Relaxed structures: Fm-3m La(110) on Fm-3m TiN(100)

4 cells of La(110) on 9 of TiN(100), with [1-11] along [011]; the film is strained by +4.6% and −1.4% in the plane and −2.8% along its normal. The learned potential PET-MAD placed the film on the substrate, for up to three pairs of terminations. DFT then relaxed up to 6 Å on each side of the interface, with the rest of the substrate held and the rest of the film rigid, and the same atoms of each slab alone.

The interface (La28N54Ti54), relaxed in r2SCAN+rVV10:
136
Lattice="-8.9787 0 0 -2.9929 -8.9787 0 0 0 35.84" pbc="T T F"
N -8.977 -5.986 6.705
N -5.984 -5.986 6.705
N -2.992 -5.986 6.705
N -8.977 -2.993 6.705
N -5.984 -2.993 6.705
N -2.992 -2.993 6.705
N -8.977 0 6.705
N -5.984 0 6.705
N -2.991 0 6.705
Ti -10.475 -7.485 6.888
Ti -7.482 -7.485 6.888
Ti -4.489 -7.485 6.888
Ti -7.482 -4.492 6.888
Ti -4.489 -4.492 6.888
Ti -1.496 -4.492 6.888
Ti -7.482 -1.499 6.888
Ti -4.489 -1.499 6.888
Ti -1.496 -1.499 6.888
N -10.475 -7.484 8.868
N -7.482 -7.484 8.868
N -4.49 -7.484 8.868
Ti -8.981 -5.988 8.889
Ti -5.988 -5.988 8.889
Ti -2.995 -5.988 8.889
N -7.482 -4.491 8.868
N -4.49 -4.491 8.868
N -1.497 -4.491 8.868
Ti -8.981 -2.995 8.889
Ti -5.988 -2.995 8.889
Ti -2.995 -2.995 8.889
N -7.483 -1.498 8.868
N -4.49 -1.498 8.868
N -1.497 -1.498 8.868
Ti -5.988 -0.002 8.889
Ti -2.995 -0.002 8.889
Ti -0.002 -0.002 8.889
Ti -10.478 -7.482 10.969
Ti -7.485 -7.482 10.969
Ti -4.492 -7.482 10.969
N -8.979 -5.987 10.998
N -5.986 -5.987 10.998
N -2.993 -5.987 10.998
Ti -7.485 -4.49 10.969
Ti -4.492 -4.49 10.969
Ti -1.499 -4.49 10.969
N -8.979 -2.994 10.998
N -5.986 -2.994 10.998
N -2.993 -2.994 10.998
Ti -7.485 -1.497 10.969
Ti -4.492 -1.497 10.969
Ti -1.499 -1.497 10.969
N -5.986 -0.001 10.998
N -2.993 -0.001 10.998
N -0.001 -0.001 10.998
Ti -8.981 -8.977 13.113
Ti -2.995 -8.976 13.108
N -10.476 -7.482 13.079
N -7.485 -7.484 13.077
N -4.493 -7.486 13.08
Ti -8.984 -5.984 13.115
Ti -5.988 -5.992 13.115
Ti -2.996 -5.99 13.116
N -7.483 -4.49 13.076
N -4.493 -4.493 13.076
N -1.5 -4.49 13.075
Ti -8.98 -2.989 13.112
Ti -5.987 -2.993 13.113
Ti -2.992 -2.997 13.114
N -7.483 -1.494 13.074
N -4.491 -1.498 13.077
N -1.498 -1.498 13.074
Ti -2.994 -0.007 13.113
N -8.977 -8.976 15.215
Ti -10.474 -7.485 15.198
Ti -7.476 -7.481 15.204
Ti -4.501 -7.49 15.198
N -8.979 -5.985 15.21
N -5.988 -5.991 15.219
N -2.998 -5.989 15.208
Ti -7.473 -4.493 15.198
Ti -4.505 -4.494 15.198
Ti -1.501 -4.493 15.176
N -8.977 -2.994 15.188
N -5.988 -2.993 15.222
N -3.001 -2.998 15.197
Ti -7.478 -1.492 15.197
Ti -4.5 -1.495 15.2
Ti -1.498 -1.496 15.195
N -2.998 -0.005 15.222
N -0.002 -0.001 15.213
Ti -8.96 -8.951 17.229
Ti -3.011 -8.955 17.232
Ti -9.006 -5.952 17.221
Ti -5.976 -5.994 17.236
Ti -3.009 -6.013 17.212
Ti -8.951 -3.001 17.18
Ti -5.996 -2.988 17.249
Ti -3.026 -3.021 17.194
N -7.479 -1.466 17.347
Ti -2.982 -0.048 17.255
N -10.478 -7.452 17.406
N -7.478 -7.475 17.353
N -4.498 -7.518 17.407
N -7.499 -4.483 17.395
N -4.488 -4.506 17.372
N -1.501 -4.476 17.442
N -4.496 -1.508 17.392
N -1.496 -1.536 17.353
La -7.418 -7.362 19.849
La -1.451 -2.416 19.811
La -7.479 -1.088 19.842
La -4.372 -4.628 19.909
La -7.756 -4.42 20.04
La -10.596 -6.673 20.08
La -4.498 -1.592 20.101
La -4.413 -8.102 20.178
La -8.252 -7.989 22.74
La -2.062 -3.607 22.698
La -5.154 -5.774 22.792
La -8.17 -1.272 22.752
La -11.182 -6.943 24.44
La -8.189 -4.698 24.44
La -5.197 -2.454 24.44
La -2.204 -0.209 24.44
La -8.176 -8.063 26.296
La -5.183 -5.818 26.296
La -2.19 -3.574 26.296
La -8.176 -1.329 26.296
La -11.185 -6.956 28.051
La -8.192 -4.712 28.051
La -5.199 -2.467 28.051
La -2.206 -0.222 28.051
La -8.18 -8.06 29.615
La -5.187 -5.816 29.615
La -2.194 -3.571 29.615
La -8.18 -1.326 29.615

The strained slab of Fm-3m La(110) alone (La28), relaxed in r2SCAN+rVV10:
28
Lattice="-8.9787 0 0 -2.9929 -8.9787 0 0 0 24" pbc="T T F"
La -6.782 -7.584 6.741
La -4.049 -4.623 6.743
La -1.423 -2.468 6.812
La -6.422 -0.768 6.816
La -9.911 -6.116 7.784
La -3.695 -8.198 8.312
La -7.15 -4.015 8.294
La -3.926 -1.62 8.802
La -8.605 -7.998 10.021
La -2.225 -4.21 10.017
La -5.423 -6.094 10.103
La -8.405 -1.621 10.171
La -2.423 -7.225 11.881
La -8.409 -4.981 11.881
La -5.416 -2.736 11.881
La -2.423 -0.491 11.881
La -8.395 -8.345 13.736
La -5.402 -6.101 13.736
La -2.41 -3.856 13.736
La -8.395 -1.611 13.736
La -2.426 -7.239 15.492
La -8.412 -4.994 15.492
La -5.419 -2.749 15.492
La -2.426 -0.505 15.492
La -8.399 -8.343 17.055
La -5.406 -6.098 17.055
La -2.414 -3.853 17.055
La -8.399 -1.609 17.055
